Relaxed structures from a DFT study of the asymmetric 78.6° tilt grain boundary about [110], (0 0 1)/(-7 7 2) in CsCl-type RuAl

They can include metastable forms and reference structures, such as a clean host or a free molecule. Learned potentials proposed many of the starting structures, and made any amorphous part.

A form of the boundary (166 Al and 166 Ru atoms), relaxed in r2SCAN:
332
Lattice="4.2186 0 0.0007 0 21.1982 0.0133 -0.0074 1.2578 49.934" pbc="T T T"
Ru 3.164 1.052 0.016
Ru 1.054 3.161 0.043
Ru 1.054 7.399 0.045
Ru 3.163 9.532 0.017
Ru 3.164 5.276 0.054
Al 1.055 13.791 1.431
Al 3.164 15.927 1.433
Al 1.055 1.064 1.518
Al 3.163 3.162 1.539
Al 1.055 5.275 1.543
Al 3.164 7.393 1.53
Al 1.054 9.515 1.499
Al 3.165 11.651 1.459
Al 1.055 18.05 1.455
Al 3.164 20.16 1.49
Ru 1.055 11.646 2.929
Ru 3.164 13.782 2.899
Ru 1.055 15.921 2.899
Ru 3.164 18.054 2.939
Ru 3.164 1.076 3.03
Ru 1.054 3.175 3.049
Ru 3.164 5.271 3.044
Ru 1.055 7.38 3.025
Ru 3.163 9.509 2.978
Ru 1.055 20.172 2.992
Al 3.165 11.623 4.402
Al 1.055 13.782 4.363
Al 3.164 15.93 4.371
Al 1.055 18.066 4.424
Al 1.055 1.088 4.538
Al 3.164 7.373 4.515
Al 1.054 9.493 4.461
Al 3.164 20.186 4.487
Al 3.163 3.178 4.561
Al 1.054 5.265 4.558
Ru 3.164 13.77 5.803
Ru 1.054 15.927 5.814
Ru 3.164 9.491 5.943
Ru 1.055 11.63 5.86
Ru 3.164 18.066 5.901
Ru 1.055 7.376 6.013
Ru 1.054 20.193 6.007
Ru 3.164 1.102 6.064
Ru 1.054 3.169 6.1
Ru 3.164 5.266 6.068
Al 1.055 13.78 7.238
Al 3.164 15.912 7.248
Al 3.165 11.614 7.314
Al 1.055 9.508 7.429
Al 1.054 18.081 7.356
Al 3.165 7.381 7.495
Al 3.163 20.191 7.457
Al 1.054 1.07 7.585
Al 3.163 3.197 7.634
Al 1.055 5.247 7.601
Ru 3.164 13.767 8.672
Ru 1.054 15.956 8.699
Ru 1.056 11.66 8.789
Ru 3.165 9.53 8.945
Ru 3.164 18.089 8.864
Ru 1.055 7.413 9.013
Ru 3.163 1.001 9.133
Ru 3.164 5.299 9.111
Ru 1.054 20.144 9.09
Ru 1.055 3.103 9.234
Al 1.055 13.886 10.004
Al 3.164 15.831 10.046
Al 3.164 11.637 10.203
Al 3.165 7.519 10.33
Al 1.054 17.856 10.267
Al 1.055 9.668 10.411
Al 1.054 5.247 10.608
Ru 3.164 20.073 10.585
Al 1.054 1.068 10.687
Al 3.163 3.313 10.756
Ru 1.055 12.061 11.585
Ru 3.164 13.783 11.606
Ru 1.055 15.671 11.778
Ru 3.164 5.815 12.056
Al 1.054 7.532 12.34
Ru 3.163 9.148 12.306
Al 3.164 17.18 12.269
Ru 1.054 3.239 12.493
Ru 1.055 18.599 12.525
Ru 1.054 21.252 12.908
Al 3.164 19.851 12.999
Al 3.164 1.521 13.15
Al 1.054 10.375 13.188
Ru 3.164 12.012 13.298
Al 1.055 13.672 13.595
Ru 3.163 15.08 13.839
Al 3.163 4.246 13.899
Ru 1.054 5.694 14.018
Al 1.054 16.559 14.213
Al 3.163 7.204 14.345
Ru 3.164 17.953 14.611
Ru 1.053 8.587 14.701
Al 1.054 19.433 14.902
Al 3.163 10.091 15.057
Ru 3.163 20.938 15.126
Al 1.054 1.1 15.269
Ru 1.054 11.638 15.321
Ru 3.163 2.514 15.61
Al 3.164 13.131 15.637
Al 1.054 3.992 15.92
Ru 1.055 14.6 15.937
Ru 3.163 5.389 16.187
Al 3.164 16.032 16.299
Al 1.054 6.801 16.48
Ru 1.054 17.507 16.599
Ru 3.163 8.269 16.778
Al 3.163 18.997 16.911
Al 1.054 9.744 17.075
Ru 1.054 20.442 17.18
Ru 3.164 11.221 17.392
Al 3.163 0.667 17.488
Ru 1.053 2.123 17.658
Al 1.054 12.69 17.688
Al 3.163 3.567 18.005
Ru 3.164 14.144 18.016
Ru 1.053 5.008 18.299
Al 1.054 15.602 18.329
Al 3.163 6.447 18.577
Ru 3.163 17.074 18.648
Ru 1.054 7.9 18.867
Al 1.054 18.541 18.934
Al 3.163 9.351 19.151
Ru 3.163 19.989 19.252
Ru 1.054 10.811 19.462
Al 1.054 21.467 19.515
Ru 3.163 1.71 19.796
Al 3.163 12.266 19.769
Al 1.054 3.14 20.063
Ru 1.055 13.72 20.08
Ru 3.163 4.602 20.375
Al 3.164 15.18 20.385
Al 1.054 6.053 20.665
Ru 1.054 16.644 20.691
Ru 3.164 7.502 20.954
Al 3.164 18.101 21.003
Al 1.054 8.952 21.245
Ru 1.055 19.566 21.288
Ru 3.164 10.401 21.542
Al 3.164 21.032 21.587
Al 1.054 11.854 21.848
Ru 1.055 1.283 21.87
Ru 3.164 13.309 22.15
Al 3.164 2.732 22.16
Ru 1.054 4.185 22.444
Al 1.055 14.765 22.452
Al 3.164 5.64 22.743
Ru 3.164 16.221 22.756
Ru 1.055 7.093 23.032
Al 1.055 17.681 23.053
Al 3.164 8.546 23.331
Ru 3.164 19.14 23.352
Ru 1.055 9.996 23.626
Al 1.055 20.598 23.641
Ru 3.164 0.856 23.94
Al 3.164 11.446 23.925
Al 1.055 2.315 24.225
Ru 1.055 12.899 24.226
Ru 3.164 3.769 24.52
Al 3.164 14.351 24.526
Al 1.055 5.224 24.81
Ru 1.055 15.807 24.824
Ru 3.164 6.681 25.109
Al 3.165 17.263 25.123
Al 1.055 8.136 25.407
Ru 1.055 18.718 25.413
Ru 3.165 9.588 25.707
Al 3.165 20.172 25.709
Al 1.055 11.041 26.008
Ru 1.055 21.631 25.994
Al 3.165 1.889 26.293
Ru 3.165 12.491 26.307
Ru 1.056 3.347 26.581
Al 1.056 13.942 26.602
Al 3.165 4.806 26.88
Ru 3.165 15.394 26.901
Ru 1.055 6.266 27.177
Al 1.056 16.847 27.19
Al 3.165 7.722 27.481
Ru 3.165 18.303 27.489
Ru 1.055 9.179 27.783
Al 1.056 19.755 27.773
Al 3.165 10.633 28.086
Ru 3.165 21.204 28.063
Al 1.056 1.455 28.346
Ru 1.056 12.086 28.392
Ru 3.165 2.921 28.645
Al 3.165 13.535 28.688
Al 1.056 4.387 28.93
Ru 1.056 14.986 28.979
Ru 3.165 5.844 29.243
Al 3.166 16.435 29.268
Al 1.056 7.307 29.548
Ru 1.056 17.886 29.559
Ru 3.165 8.767 29.853
Al 3.166 19.347 29.87
Ru 1.056 20.777 30.137
Al 1.056 10.221 30.165
Al 3.166 1.02 30.418
Ru 3.166 11.676 30.471
Ru 1.056 2.498 30.681
Al 1.056 13.137 30.782
Al 3.166 3.947 30.999
Ru 3.166 14.587 31.066
Ru 1.056 5.413 31.286
Al 1.057 16.04 31.356
Al 3.165 6.885 31.604
Ru 3.166 17.479 31.634
Ru 1.056 8.344 31.917
Al 1.057 18.92 31.928
Al 3.165 9.797 32.245
Ru 3.166 20.364 32.275
Al 1.057 21.821 32.445
Ru 1.056 11.267 32.541
Ru 3.165 2.045 32.753
Al 3.166 12.743 32.858
Al 1.056 3.491 33.023
Ru 1.057 14.219 33.155
Ru 3.165 4.98 33.334
Al 3.166 15.687 33.453
Al 1.056 6.455 33.634
Ru 1.057 17.099 33.746
Ru 3.165 7.887 33.996
Al 3.166 18.495 34.013
Al 1.056 9.357 34.296
Ru 1.057 19.973 34.324
Ru 3.166 10.849 34.612
Al 3.166 21.387 34.664
Ru 1.056 1.549 34.808
Al 1.057 12.397 34.876
Al 3.165 3.054 35.031
Ru 3.166 13.9 35.232
Ru 1.056 4.534 35.322
Al 1.057 15.284 35.588
Al 3.165 5.929 35.72
Ru 3.166 16.793 35.915
Al 1.057 18.241 36.034
Ru 1.056 7.407 36.094
Al 3.165 8.815 36.338
Ru 1.056 10.475 36.635
Al 3.166 12.112 36.745
Al 1.056 20.966 36.783
Al 1.056 2.636 36.934
Ru 3.165 1.235 37.025
Ru 3.165 3.888 37.409
Ru 3.166 19.248 37.44
Ru 1.057 13.339 37.627
Al 3.166 14.955 37.593
Al 1.055 5.307 37.664
Ru 1.056 16.672 37.877
Ru 3.165 6.817 38.155
Ru 1.055 8.705 38.327
Ru 3.165 10.426 38.349
Al 1.056 19.174 39.177
Al 3.166 21.419 39.247
Ru 1.055 2.415 39.349
Al 3.166 17.24 39.325
Al 3.165 12.819 39.522
Al 1.055 14.969 39.603
Al 3.165 4.632 39.666
Al 1.056 10.85 39.73
Al 1.056 6.656 39.887
Al 3.164 8.601 39.929
Ru 3.165 19.384 40.699
Ru 3.166 2.343 40.844
Ru 1.056 17.188 40.822
Ru 1.057 21.486 40.8
Ru 3.164 15.074 40.92
Ru 1.055 12.957 40.988
Ru 1.055 4.398 41.07
Ru 3.164 10.828 41.145
Ru 3.165 6.531 41.234
Ru 1.055 8.721 41.262
Al 3.165 17.24 42.332
Al 1.056 19.29 42.299
Al 3.165 21.417 42.348
Al 1.055 15.106 42.438
Al 1.057 2.296 42.477
Al 3.165 12.979 42.504
Al 3.165 4.406 42.578
Al 1.055 10.873 42.619
Al 1.056 6.575 42.685
Al 3.165 8.708 42.695
Ru 3.166 19.319 43.833
Ru 3.166 2.295 43.926
Ru 3.165 15.111 43.92
Ru 1.056 17.221 43.865
Ru 1.056 21.386 43.869
Ru 1.056 4.421 44.032
Ru 1.056 12.996 43.99
Ru 3.165 6.56 44.119
Ru 1.055 8.717 44.131
Ru 3.164 10.857 44.074
Al 1.056 2.301 45.447
Al 1.055 15.114 45.418
Al 3.165 17.222 45.376
Al 1.057 19.309 45.372
Al 3.165 21.399 45.395
Al 3.165 4.421 45.509
Al 1.055 10.865 45.531
Al 3.165 12.994 45.472
Al 1.056 6.557 45.562
Al 3.165 8.705 45.57
Ru 3.165 2.316 46.942
Ru 3.165 15.107 46.908
Ru 1.056 17.216 46.889
Ru 3.166 19.313 46.885
Ru 1.056 21.411 46.903
Ru 1.055 4.433 46.995
Ru 3.165 6.566 47.034
Ru 1.056 8.705 47.034
Ru 3.164 10.842 47.004
Ru 1.056 12.978 46.955
Al 1.056 2.327 48.443
Al 3.166 12.973 48.434
Al 1.056 15.095 48.403
Al 3.165 17.213 48.39
Al 1.057 19.326 48.394
Al 3.165 21.423 48.415
Al 3.164 4.437 48.478
Al 1.056 6.56 48.5
Al 3.165 8.696 48.502
Al 1.055 10.836 48.475
Ru 1.056 12.955 49.916
Ru 3.165 15.088 49.888
Ru 1.056 17.212 49.879
Ru 3.165 19.326 49.89
Ru 1.056 21.435 49.917

A form of the boundary (161 Al and 161 Ru atoms), relaxed in r2SCAN:
322
Lattice="4.2186 0 0.001 0 21.1982 0.0146 -0.0074 -8.3158 48.3532" pbc="T T T"
Al 2.109 0 0
Al 2.109 12.753 0.005
Al 0.001 14.896 0.013
Al 2.109 17.01 0.016
Al 0.001 19.111 0.008
Ru 0 0 1.522
Ru 2.109 2.09 1.505
Ru 0 4.191 1.484
Ru 2.108 6.311 1.466
Ru 0 8.446 1.457
Ru 2.109 10.597 1.457
Ru 0 12.746 1.464
Ru 2.11 14.888 1.494
Ru 0 17.014 1.516
Ru 2.11 19.112 1.528
Al 4.217 6.31 2.946
Al 2.109 8.44 2.924
Al 4.217 10.587 2.914
Al 2.109 12.746 2.928
Al 2.11 0.004 3.042
Al -0.001 2.09 3.018
Al 2.109 4.192 2.98
Al 0.001 14.899 2.969
Al 2.11 17.017 3.023
Al 0.001 19.112 3.046
Ru 2.108 6.314 4.429
Ru 0 8.443 4.389
Ru 2.108 10.577 4.366
Ru -0.001 12.73 4.367
Ru 2.11 14.88 4.438
Ru 2.109 2.106 4.533
Ru 0 4.21 4.48
Ru 0 17.014 4.528
Ru 0 0.004 4.576
Ru 2.11 19.122 4.579
Al 4.217 10.57 5.814
Al 2.109 12.705 5.813
Al -0.001 6.34 5.92
Al 2.11 8.433 5.855
Al -0.001 14.865 5.886
Al 0 2.122 6.046
Al 2.11 4.23 5.98
Al 2.11 17.03 6.03
Al 2.109 0.019 6.102
Al 0 19.105 6.111
Ru 0.001 8.482 7.344
Ru 2.108 10.547 7.272
Ru 0 12.683 7.255
Ru 2.109 6.367 7.4
Ru 2.108 14.824 7.352
Ru 0 4.266 7.482
Ru 0 0.055 7.612
Ru 2.109 2.178 7.557
Ru 0.001 16.92 7.569
Ru 2.11 19.115 7.682
Al 2.109 12.62 8.625
Al -0.001 10.625 8.726
Al 4.217 14.67 8.687
Al 2.11 8.503 8.811
Al 0 6.443 8.889
Al 2.111 16.907 8.94
Al 2.109 4.329 8.973
Al 0 19.088 9.03
Al 2.11 0.15 9.096
Al 0.001 2.197 9.088
Ru 0.001 8.678 10.319
Ru 2.108 10.717 10.268
Ru 0 12.711 10.271
Ru 2.11 6.503 10.371
Ru 0.001 4.402 10.47
Ru 2.11 2.305 10.601
Ru 0.001 0.063 10.657
Al 2.11 14.233 10.69
Ru 2.109 19.309 10.691
Ru 0 15.764 10.843
Al 2.109 16.91 11.54
Ru 0 18.518 11.608
Al 0 6.675 11.729
Al 2.11 8.656 11.729
Al 0 10.649 11.912
Al 2.11 4.438 11.961
Al 2.11 0.406 12.056
Al 0.001 2.471 12.108
Ru 2.109 12.147 12.288
Al 0 13.624 12.648
Ru 2.11 14.989 13.041
Ru 0.001 4.876 13.34
Ru 2.11 6.704 13.382
Al 0.001 16.435 13.369
Ru 0 8.556 13.522
Ru 2.111 17.93 13.707
Ru 2.113 2.462 13.899
Al 0.002 -1.979 14.008
Al 2.11 10.132 14.053
Ru 2.112 -0.609 14.226
Ru 0.001 11.55 14.278
Al 0.003 0.836 14.436
Al 2.11 13.003 14.761
Ru 0.001 14.449 15.042
Al 0.003 3.497 15.2
Ru 2.111 5.054 15.181
Al 0.001 6.644 15.41
Al 2.11 15.907 15.401
Ru 2.111 8.088 15.643
Ru 0.001 17.323 15.73
Al 0.001 9.586 16.018
Al 2.111 -2.452 16.092
Ru 0.001 -0.957 16.281
Ru 2.111 11.03 16.417
Al 2.111 0.433 16.529
Al 0.001 12.497 16.727
Ru 0.001 1.823 16.854
Al 2.11 3.323 17.138
Ru 2.11 13.959 17.113
Ru 0.001 4.786 17.308
Al 0.001 15.404 17.422
Al 2.11 6.244 17.55
Ru 0.001 7.701 17.806
Ru 2.11 16.859 17.772
Al 0.001 -2.852 18.062
Al 2.111 9.13 18.148
Ru 2.11 -1.411 18.364
Ru 0.001 10.592 18.463
Al 0.001 0.005 18.669
Al 2.111 12.041 18.812
Ru 2.11 1.485 18.874
Ru 0.001 13.504 19.14
Al 0.001 2.962 19.18
Ru 2.111 4.412 19.437
Al 2.11 14.959 19.483
Al 0.001 5.856 19.67
Ru 0.001 16.435 19.786
Ru 2.111 7.285 19.953
Al 2.11 -3.294 20.105
Al 0.002 8.72 20.24
Ru 0.001 -1.845 20.417
Ru 2.111 10.165 20.565
Al 2.11 -0.36 20.697
Al 0.002 11.61 20.863
Ru 0.001 1.093 20.973
Al 2.11 2.543 21.233
Ru 2.111 13.07 21.199
Ru 0.001 3.999 21.527
Al 0.002 14.539 21.508
Al 2.111 5.441 21.799
Ru 2.111 16.006 21.831
Al 0.001 -3.729 22.146
Ru 0.002 6.872 22.069
Ru 2.11 -2.25 22.449
Al 2.111 8.306 22.356
Ru 0.002 9.751 22.647
Al 0.001 -0.774 22.75
Ru 2.11 0.679 23.042
Al 2.112 11.192 22.952
Ru 0.003 12.654 23.246
Al 0.001 2.134 23.33
Ru 2.11 3.578 23.613
Al 2.112 14.115 23.562
Al 0.001 5.024 23.904
Ru 0.002 15.583 23.87
Al 2.111 -4.141 24.179
Ru 2.111 6.458 24.179
Ru 0.001 -2.667 24.488
Al 0.002 7.892 24.454
Ru 2.112 9.338 24.745
Al 2.11 -1.199 24.797
Al 0.002 10.782 25.028
Ru 0.001 0.262 25.112
Ru 2.112 12.236 25.316
Al 2.11 1.723 25.407
Al 0.003 13.69 25.608
Ru 0.001 3.165 25.711
Ru 2.112 15.166 25.91
Al 2.111 4.61 26.003
Al 0.002 16.645 26.212
Ru 0.001 6.044 26.288
Ru 2.111 -3.091 26.528
Al 2.111 7.475 26.56
Al 0.002 -1.624 26.85
Ru 0.002 8.917 26.83
Al 2.112 10.373 27.126
Ru 2.111 -0.155 27.16
Ru 0.003 11.822 27.385
Al 0.002 1.305 27.495
Al 2.112 13.275 27.662
Ru 2.111 2.751 27.794
Ru 0.003 14.76 27.941
Al 0.002 4.196 28.118
Al 2.112 16.21 28.253
Ru 2.111 5.63 28.406
Ru 0.003 -3.519 28.572
Al 0.002 7.06 28.688
Al 2.112 -2.043 28.876
Ru 2.111 8.504 28.922
Ru 0.002 -0.589 29.218
Al 0.002 9.954 29.178
Al 2.111 0.874 29.547
Ru 2.112 11.431 29.485
Al 0.003 12.91 29.689
Ru 0.002 2.324 29.895
Ru 2.112 14.327 29.994
Al 2.111 3.786 30.211
Al 0.003 15.768 30.296
Ru 2.112 -3.943 30.587
Ru 0.002 5.215 30.552
Al 2.112 6.671 30.809
Al 0.003 -2.489 30.936
Ru 0.003 8.129 31.05
Ru 2.112 -1.043 31.246
Al 2.112 9.593 31.221
Ru 0.003 11.093 31.504
Al 0.002 0.418 31.631
Al 2.112 12.483 31.83
Ru 2.111 1.886 31.942
Ru 0.002 13.873 32.077
Al 0.002 3.329 32.34
Al 2.111 15.368 32.267
Ru 0.002 -4.408 32.628
Ru 2.112 4.828 32.716
Al 0.002 6.272 32.947
Al 2.112 -2.991 32.958
Ru 2.111 7.862 33.178
Al 0.001 9.418 33.158
Ru 0.003 -1.533 33.316
Al 2.112 -0.087 33.598
Al 0.001 12.079 33.922
Ru 0.002 1.366 34.08
Ru 2.11 13.525 34.133
Al 2.112 2.783 34.306
Al 0.001 14.894 34.35
Ru 2.109 10.453 34.459
Ru 2.111 -5.014 34.652
Ru 0.003 4.36 34.836
Al 0.002 -3.519 34.989
Ru 2.113 6.211 34.976
Ru 0.002 8.039 35.018
Ru 2.112 -2.073 35.318
Al 0.003 -0.709 35.71
Ru 2.113 0.768 36.071
Al 0.002 10.445 36.25
Al 2.112 12.51 36.302
Al 0.004 2.267 36.446
Al 2.112 8.477 36.398
Al 2.112 4.26 36.629
Al 0.003 6.241 36.629
Ru 0.003 -5.602 36.75
Al 2.113 -3.994 36.819
Ru 0.004 -2.848 37.515
Ru 2.114 -6.393 37.667
Al 2.112 -1.317 37.669
Ru 0.003 12.852 37.701
Ru 2.112 10.61 37.758
Ru 0.003 8.514 37.888
Ru 0.003 4.238 38.039
Ru 2.112 6.413 37.988
Ru 0.003 0.205 38.087
Ru 2.114 2.199 38.091
Al 0.004 -6.172 39.328
Al 0.003 10.719 39.27
Al 2.112 12.765 39.263
Al 2.111 -3.992 39.419
Al 2.113 8.587 39.385
Al 2.112 4.413 39.548
Al 0.003 6.473 39.469
Al 0.005 2.291 39.632
Al 0.005 -1.755 39.672
Al 2.113 0.296 39.734
Ru 2.113 -6.199 40.677
Ru 0.003 12.86 40.746
Ru 0.003 -4.005 40.789
Ru 2.113 10.738 40.802
Ru 0.003 8.649 40.876
Ru 2.115 -1.908 41.007
Ru 0.003 4.434 41.014
Ru 2.114 6.549 40.959
Ru 0.004 0.233 41.103
Ru 2.114 2.369 41.087
Al 0.003 -6.189 42.247
Al 2.113 -4.114 42.329
Al 0.004 10.793 42.312
Al 2.113 12.897 42.256
Al 0.005 6.575 42.438
Al 2.112 8.686 42.379
Al 0.004 -1.949 42.472
Al 2.113 0.211 42.546
Al 0.005 2.346 42.545
Al 2.112 4.483 42.504
Ru 2.112 -6.207 43.78
Ru 0.003 -4.098 43.83
Ru 2.113 10.81 43.826
Ru 0.004 12.911 43.782
Ru 2.112 -1.964 43.921
Ru 2.114 6.601 43.93
Ru 0.003 8.705 43.878
Ru 0.004 0.185 43.991
Ru 2.114 2.339 43.993
Ru 0.004 4.473 43.969
Al 0.002 -6.196 45.312
Al 2.112 -4.101 45.336
Al 0.004 10.825 45.34
Al 2.112 12.911 45.316
Al 0.003 -1.983 45.389
Al 2.113 0.169 45.431
Al 0.005 2.329 45.445
Al 2.113 4.476 45.435
Al 0.005 6.606 45.413
Al 2.113 8.724 45.379
Ru 2.112 -6.196 46.831
Ru 0.003 -4.099 46.842
Ru 0.003 12.916 46.835
Ru 2.112 -1.972 46.865
Ru 0.004 0.17 46.894
Ru 2.113 2.319 46.902
Ru 0.004 4.469 46.901
Ru 2.114 6.605 46.893
Ru 0.004 8.724 46.875
Ru 2.114 10.825 46.854
Al 0.002 -6.195 48.35
Al 2.113 -4.094 48.343
Al 0.002 -1.98 48.345
Al 2.113 0.163 48.354
Al -0.007 2.283 48.353
